Relaxed point defects in LuBiO2 (R-3m)

Each is one defect in a periodic cell, named by the atoms that it adds and removes. Nearby atoms may have rearranged, and its site needn't be the most stable one. Unless it was free, the lattice is the bulk crystal's, which may come from another functional.

One interstitial He atom (Bi13HeLu13O26), relaxed in r2SCAN with the lattice free:
53
Lattice="-5.1549 -4.9603 6.8915 -6.8732 1.9841 -6.8915 1.7183 -6.9444 -6.8915" pbc="T T T"
Lu -5.156 -4.953 -13.772
Bi -7.014 -5.872 -10.287
Bi -3.297 -5.871 -10.287
Bi -5.163 -3.002 -10.323
O -8.598 -8.92 -7.948
O -6.897 -5.962 -7.947
O -3.433 -5.927 -7.947
O -5.144 -2.975 -7.948
O -6.873 0 -7.917
Lu -8.599 -6.949 -6.87
Lu -5.155 -6.944 -6.901
Lu -1.719 -6.941 -6.896
Lu -6.876 -3.97 -6.896
Lu -3.437 -3.959 -6.87
Lu -5.148 -0.995 -6.88
O -6.867 -7.935 -5.839
O -3.441 -7.932 -5.839
O -0.057 -7.903 -5.845
O -8.595 -4.961 -5.832
O -5.156 -4.967 -5.839
O -1.717 -4.957 -5.832
O -6.873 -2.051 -5.845
O -3.434 -1.976 -5.828
He -6.873 0 -4.986
Bi -3.419 -7.997 -3.441
Bi -6.935 -7.921 -3.441
Bi -8.598 -4.98 -3.442
Bi -5.111 -4.915 -3.441
Bi -1.732 -4.944 -3.442
Bi -6.873 -2.146 -3.395
Bi -3.455 -1.964 -3.432
O -5.146 -10.904 -1.06
O -6.879 -7.934 -1.053
O -3.436 -7.943 -1.053
O -8.588 -4.972 -1.06
O -5.149 -4.956 -1.053
O -1.73 -4.957 -1.06
O -6.853 -2 -1.055
O -3.441 -1.994 -1.056
Lu -5.159 -8.929 0.002
Lu -3.435 -5.956 0.002
Lu -6.871 -5.949 0.002
Lu -8.588 -2.978 -0.004
Lu -5.147 -2.98 0.022
Lu -1.724 -2.981 0.011
O -10.252 -3.935 1.047
O -3.445 -9.922 1.063
O -5.155 -6.944 1.07
O -6.871 -3.971 1.059
O -3.431 -3.975 1.063
Bi -6.853 -3.964 3.45
Bi -5.155 -6.944 3.454
Bi -3.41 -3.962 3.46

One interstitial F atom (Bi16FLu16O32, net moment 0.5 μB), relaxed in r2SCAN with the lattice free:
65
Lattice="-6.8787 -3.9714 -6.8736 0 -7.9428 6.8736 -6.8787 3.9714 6.8736" pbc="T T T"
Bi -6.884 -7.913 -3.404
Bi -8.342 -4.818 -3.426
Bi -10.293 -2.008 -3.404
O -8.393 -4.848 -1.066
O -6.86 -7.927 -1.014
O -5.138 -4.954 -1.048
O -10.293 -1.98 -1.014
O -6.858 -1.975 -1.048
O -3.415 -1.973 -1.043
Lu -8.577 -8.934 0.044
Lu -6.846 -5.936 0.044
Lu -12.025 -2.964 0.044
Lu -8.562 -2.964 0.044
Lu -5.132 -2.965 0.018
Lu -3.415 0.009 0.018
O -8.635 -6.902 0.991
O -10.293 -4.03 0.991
O -3.415 -3.989 1.04
O -5.16 -0.965 1.04
O -1.669 -0.965 1.04
O -6.834 -9.931 1.067
O -5.111 -6.947 1.067
O -6.825 -3.942 1.11
O -12.016 -0.955 1.067
O -8.571 -0.955 1.067
Bi -11.974 -6.915 3.389
Bi -8.613 -6.915 3.389
Bi -3.415 -4.227 3.447
Bi -10.293 -4.004 3.389
Bi -5.366 -0.846 3.447
Bi -6.874 -9.895 3.456
Bi -5.162 -6.931 3.456
Bi -6.824 -3.942 3.47
Bi -12.004 -1.008 3.456
Bi -8.582 -1.008 3.456
F -3.415 -1.973 4.481
O -12.003 -6.932 5.793
O -8.584 -6.932 5.793
O -5.135 -6.933 5.826
O -1.695 -6.933 5.826
O -3.415 -4.167 5.807
O -10.293 -3.97 5.793
O -8.57 -0.983 5.826
O -5.315 -0.876 5.807
O -6.85 1.996 5.826
O -6.848 -3.955 5.859
Lu -3.415 -1.973 6.647
Lu -13.724 -7.925 6.858
Lu -10.293 -7.929 6.863
Lu -6.863 -7.925 6.858
Lu -12.012 -4.952 6.863
Lu -8.575 -4.952 6.863
Lu -5.131 -4.963 6.918
Lu -10.293 -1.984 6.858
Lu -6.862 -1.964 6.918
Lu -8.576 1.007 6.891
O -6.874 -5.96 7.94
O -10.293 -5.945 7.939
O -8.597 -2.976 7.94
O -5.073 -2.931 7.865
O -3.415 -5.978 7.984
O -6.883 0.029 7.984
Bi -10.293 -5.945 10.313
Bi -6.835 -5.923 10.33
Bi -8.546 -2.96 10.33

One interstitial H atom (Bi16HLu16O32), relaxed in r2SCAN with the lattice free:
65
Lattice="-6.825 -3.9905 -6.8995 -0.0436 -7.9058 6.8996 -6.9046 3.9859 6.9813" pbc="T T T"
Bi -6.843 -7.862 -3.455
Bi -5.198 -5.015 -3.456
Bi -6.747 -2.079 -3.45
Bi -8.858 -4.803 -3.099
O -6.875 -7.907 -1.043
O -5.176 -4.966 -1.044
O -10.299 -1.967 -0.985
O -6.875 -1.996 -1.023
O -3.437 -1.944 -1.037
O -8.62 -4.939 -0.948
Lu -5.149 -8.904 0.006
Lu -3.451 -5.961 0.005
Lu -5.145 -2.976 0.023
Lu -6.86 -5.954 0.063
Lu -8.583 -2.936 0.108
O -6.846 -9.957 1.024
O -3.387 -3.966 1.024
O -1.611 -1.053 1.014
O -8.586 -6.957 1.097
O -5.161 -6.935 1.079
O -10.302 -3.968 1.123
O -6.855 -3.959 1.097
O -12.061 -0.976 1.091
O -8.585 -0.965 1.108
O -5.149 -0.996 1.091
H -1.026 -1.381 1.718
Bi -3.437 -9.823 3.426
Bi -1.798 -6.984 3.424
Bi -10.32 -9.781 3.516
Bi -8.638 -6.985 3.502
Bi -5.286 -6.864 3.47
Bi -10.231 -4.009 3.526
Bi -3.336 -4.001 3.45
Bi -6.857 -3.899 3.503
Bi -5.276 -1.045 3.516
Bi -8.746 -0.929 3.483
Bi -6.774 1.926 3.456
O -12.02 -6.867 5.877
O -8.64 -6.919 5.895
O -5.188 -6.92 5.879
O -1.798 -6.934 5.862
O -10.341 -3.945 5.923
O -6.915 -3.931 5.895
O -3.47 -3.931 5.877
O -8.65 -1.029 5.877
O -5.208 -0.98 5.915
O -6.884 1.99 5.853
Lu -8.63 0.933 6.798
Lu -6.913 -7.913 6.921
Lu -3.527 -7.879 6.907
Lu -5.191 -4.93 6.921
Lu -1.758 -4.939 6.923
Lu -10.345 -7.893 6.969
Lu -8.62 -4.939 6.952
Lu -6.924 -1.966 6.969
Lu -3.511 -1.981 7.008
Lu -5.196 1.015 6.964
O -10.333 -5.916 8.034
O -6.89 -5.938 7.973
O -3.474 -5.925 7.99
O -8.63 -2.966 8.034
O -5.219 -2.965 8.007
O -6.947 0.051 7.991
Bi -5.33 -2.843 10.382
Lu -6.885 -3.876 13.695

One interstitial N atom (Bi16Lu16NO32), relaxed in r2SCAN with the lattice free:
65
Lattice="-6.8738 -3.9686 -6.8641 0 -7.9372 6.8641 -6.8739 3.9686 6.864" pbc="T T T"
Bi -8.471 -5.032 -3.428
Bi -6.935 -2.018 -3.438
Bi -3.44 -1.936 -3.328
O -6.848 -7.94 -1.051
O -5.141 -4.983 -1.051
O -6.906 -2.001 -1.069
O -8.597 -4.959 -1.045
O -10.314 -1.986 -1.045
O -3.44 -1.91 -0.965
Lu -6.866 -5.959 0.011
Lu -10.314 -5.943 0.006
Lu -12.024 -2.981 0.006
Lu -8.603 -2.981 0.006
Lu -5.167 -2.978 -0.026
Lu -5.156 -8.927 0.059
Lu -3.44 -5.956 0.059
Lu -3.44 0 0.39
O -6.894 -9.931 1.044
O -3.44 -3.949 1.044
O -8.583 -6.935 1.057
O -5.164 -6.941 1.106
O -10.314 -3.968 1.081
O -6.879 -3.984 1.057
O -5.293 -1.07 1.08
O -1.587 -1.07 1.08
O -12.018 -0.986 1.057
O -8.61 -0.986 1.057
N -3.44 0 3.021
Bi -10.314 -9.777 3.436
Bi -12.073 -6.856 3.43
Bi -8.555 -6.856 3.43
Bi -13.694 -4.048 3.43
Bi -6.934 -4.048 3.43
Bi -3.44 -3.901 3.426
Bi -5.283 -1.064 3.436
Bi -11.935 -1.001 3.43
Bi -8.692 -1.001 3.43
Bi -6.818 1.951 3.426
Bi -5.117 -6.969 3.536
Bi -1.763 -6.969 3.536
Bi -10.314 -3.968 3.477
O -12.021 -6.918 5.813
O -8.607 -6.918 5.813
O -6.906 -3.972 5.813
O -3.44 -3.934 5.795
O -8.613 -1.015 5.813
O -5.156 -0.991 5.819
O -6.847 1.968 5.795
O -5.095 -6.981 5.899
O -1.785 -6.981 5.899
O -10.314 -3.968 5.853
Lu -6.882 -7.943 6.839
Lu -5.156 -4.952 6.839
Lu -1.724 -4.952 6.839
Lu -8.587 0.991 6.839
Lu -10.314 -7.924 6.875
Lu -8.598 -4.959 6.923
Lu -6.888 -1.99 6.875
O -6.86 -5.962 7.908
O -3.44 -5.797 7.944
O -5.171 -2.967 7.921
O -6.875 -0.015 7.921
O -10.314 -5.959 7.97
O -8.589 -2.973 7.97
Lu -6.871 -3.974 13.703

One interstitial P atom (Bi16Lu16O32P), relaxed in r2SCAN with the lattice free:
65
Lattice="-6.9162 -3.9931 -6.8623 0 -7.9861 6.8624 -6.9162 3.9931 6.8623" pbc="T T T"
Bi -8.305 -4.702 -3.499
Bi -6.94 -7.952 -3.389
O -6.913 -7.983 -1.003
O -5.164 -4.997 -1.023
O -8.469 -4.888 -1.022
O -10.363 -2.003 -1.003
O -6.887 -1.983 -1.025
O -3.448 -1.996 -0.995
Lu -8.641 -9 0.042
Lu -6.907 -5.978 0.045
Lu -12.102 -3.001 0.045
Lu -8.618 -2.992 0.042
Lu -5.17 -2.998 0.038
Lu -1.719 -2.987 0.038
Lu -3.454 -0.004 0.038
O -8.69 -6.968 1.004
O -10.353 -4.05 1.004
O -6.864 -9.986 1.076
O -5.159 -7.009 1.074
O -6.868 -3.973 1.111
O -3.437 -4.049 1.064
O -12.083 -0.972 1.074
O -8.653 -0.959 1.076
O -5.231 -0.979 1.064
O -1.675 -0.96 1.064
Bi -8.723 -7.043 3.373
Bi -12.097 -6.883 3.373
Bi -3.362 -4.423 3.363
Bi -10.272 -4.041 3.373
Bi -5.592 -0.857 3.363
Bi -6.751 -9.838 3.456
Bi -5.279 -7.052 3.455
Bi -6.86 -3.979 3.473
Bi -11.986 -1.054 3.455
Bi -8.837 -0.936 3.456
Bi -3.459 1.951 3.473
P -3.448 -1.996 3.832
O -12.086 -6.973 5.789
O -8.651 -6.988 5.789
O -5.188 -6.995 5.839
O -1.717 -7.01 5.838
O -3.442 -4.188 5.84
O -10.355 -4.006 5.789
O -8.655 -0.988 5.838
O -5.349 -0.905 5.84
O -6.907 2.011 5.839
O -6.9 -3.988 5.86
Lu -3.448 -1.996 6.622
Lu -13.796 -7.971 6.848
Lu -10.369 -7.984 6.849
Lu -6.932 -7.971 6.848
Lu -12.089 -4.987 6.849
Lu -8.634 -4.996 6.849
Lu -10.364 -2.026 6.848
Lu -5.167 -4.995 6.908
Lu -6.916 -1.983 6.904
O -10.364 -5.989 7.925
O -6.933 -5.994 7.936
O -8.659 -3.029 7.939
O -5.133 -2.956 7.867
O -3.45 -6.032 7.974
O -6.942 0.024 7.974
Bi -10.364 -5.989 10.286
Bi -6.91 -5.868 10.317
Bi -8.587 -3.2 10.318

One interstitial C atom (Bi16CLu16O32), relaxed in r2SCAN with the lattice free:
65
Lattice="-6.8741 -3.9688 -6.8687 0 -7.9376 6.8687 -6.8741 3.9688 6.8687" pbc="T T T"
Lu -6.873 -3.979 -6.496
C -6.873 -3.979 -3.898
O -6.873 -7.904 -1.125
O -8.599 -4.975 -1.07
O -5.147 -4.975 -1.07
O -10.272 -2.016 -1.125
O -6.873 -1.986 -1.07
O -3.473 -2.016 -1.125
Lu -6.873 -5.952 -0.038
Lu -8.581 -2.992 -0.038
Lu -5.164 -2.992 -0.038
O -6.873 -9.758 1.009
O -8.605 -6.948 1.02
O -5.141 -6.948 1.02
O -10.31 -3.994 1.02
O -6.873 -3.979 1.043
O -3.435 -3.994 1.02
O -11.878 -1.089 1.009
O -1.867 -1.089 1.009
O -8.578 -0.994 1.02
O -5.167 -0.994 1.02
Bi -6.873 -9.794 3.409
Bi -8.628 -6.859 3.39
Bi -5.117 -6.859 3.39
Bi -10.245 -4.059 3.39
Bi -3.5 -4.059 3.39
Bi -6.873 -3.979 3.435
Bi -11.909 -1.071 3.409
Bi -1.836 -1.071 3.409
Bi -8.49 -1.018 3.39
Bi -5.256 -1.018 3.39
Bi -10.35 1.951 3.383
Bi -3.395 1.951 3.383
Bi -6.873 2.01 3.499
O -12.077 -6.983 5.844
O -1.668 -6.983 5.844
O -8.574 -6.926 5.769
O -5.172 -6.926 5.769
O -10.275 -3.978 5.769
O -6.873 -3.979 5.806
O -3.47 -3.978 5.769
O -8.574 -1.032 5.769
O -5.171 -1.032 5.769
O -6.873 2.031 5.844
Lu -10.304 -7.956 6.799
Lu -3.441 -7.956 6.799
Lu -6.873 -7.935 6.841
Lu -12.033 -4.962 6.799
Lu -1.713 -4.962 6.799
Lu -10.299 -2 6.841
Lu -3.447 -2 6.841
Lu -8.601 0.982 6.799
Lu -5.144 0.982 6.799
Lu -8.588 -4.969 6.881
Lu -5.157 -4.969 6.881
Lu -6.873 -1.998 6.881
O -10.323 -5.971 7.869
O -6.873 -5.965 7.936
O -3.422 -5.971 7.869
O -8.593 -2.985 7.936
O -5.153 -2.985 7.936
O -6.873 0.006 7.869
Bi -6.873 0.037 10.252
Bi -8.56 -3.004 10.368
Bi -5.185 -3.004 10.368

One interstitial Al atom (AlBi16Lu16O32), relaxed in r2SCAN with the lattice free:
65
Lattice="-6.8432 -3.9509 -7.0188 0 -7.9019 7.0188 -6.8433 3.9509 7.0188" pbc="T T T"
Al -6.843 -5.928 -1.713
O -10.219 -1.989 -1.152
O -3.465 -1.99 -1.152
O -6.843 -1.989 -1.126
O -6.844 -7.528 -0.857
O -8.228 -5.127 -0.857
O -5.457 -5.129 -0.857
Lu -8.526 -2.967 -0.029
Lu -5.159 -2.967 -0.03
Lu -6.843 -0.009 0.013
O -11.979 -0.99 0.921
O -1.708 -0.992 0.921
O -6.843 -9.861 0.963
Lu -6.843 -5.928 0.958
O -10.249 -3.961 0.963
O -3.437 -3.961 0.963
O -8.574 -1.009 1.02
O -5.112 -1.009 1.019
O -8.709 -7.004 1.226
O -4.978 -7.006 1.226
O -6.842 -3.774 1.226
Bi -1.779 -0.952 3.198
Bi -11.909 -0.948 3.198
Bi -8.573 -1.009 3.449
Bi -5.114 -1.001 3.449
Bi -6.843 -9.899 3.458
Bi -10.282 -3.942 3.458
Bi -3.403 -3.943 3.458
Bi -8.658 -6.971 3.622
Bi -5.032 -6.979 3.622
Bi -6.838 -3.835 3.622
O -11.964 -6.871 5.866
O -1.723 -6.871 5.867
O -10.275 -3.946 5.893
O -3.411 -3.947 5.893
O -8.587 -1.022 5.867
O -5.099 -1.021 5.866
O -6.843 1.974 5.859
O -8.527 -6.9 5.97
O -5.159 -6.9 5.97
O -6.842 -3.984 5.97
Lu -10.25 -7.895 6.93
Lu -3.436 -7.895 6.93
Lu -6.843 -1.994 6.93
Lu -8.582 0.969 6.872
Lu -5.103 0.97 6.872
Lu -11.964 -4.916 6.989
Lu -8.56 -4.936 7.032
Lu -5.125 -4.937 7.032
Lu -1.722 -4.915 6.99
Lu -10.28 -2 6.99
Lu -3.406 -1.999 6.989
O -6.842 0.002 7.94
O -10.292 -5.935 8.038
O -3.394 -5.936 8.039
O -8.561 -2.937 8.039
O -5.125 -2.937 8.038
O -6.843 -5.928 8.083
Bi -6.841 -0.079 10.217
Bi -10.284 -5.937 10.467
Bi -6.843 -5.928 10.482
Bi -3.395 -5.935 10.468
Bi -8.561 -2.938 10.468
Bi -5.131 -2.943 10.467
Lu -6.843 -3.92 13.89
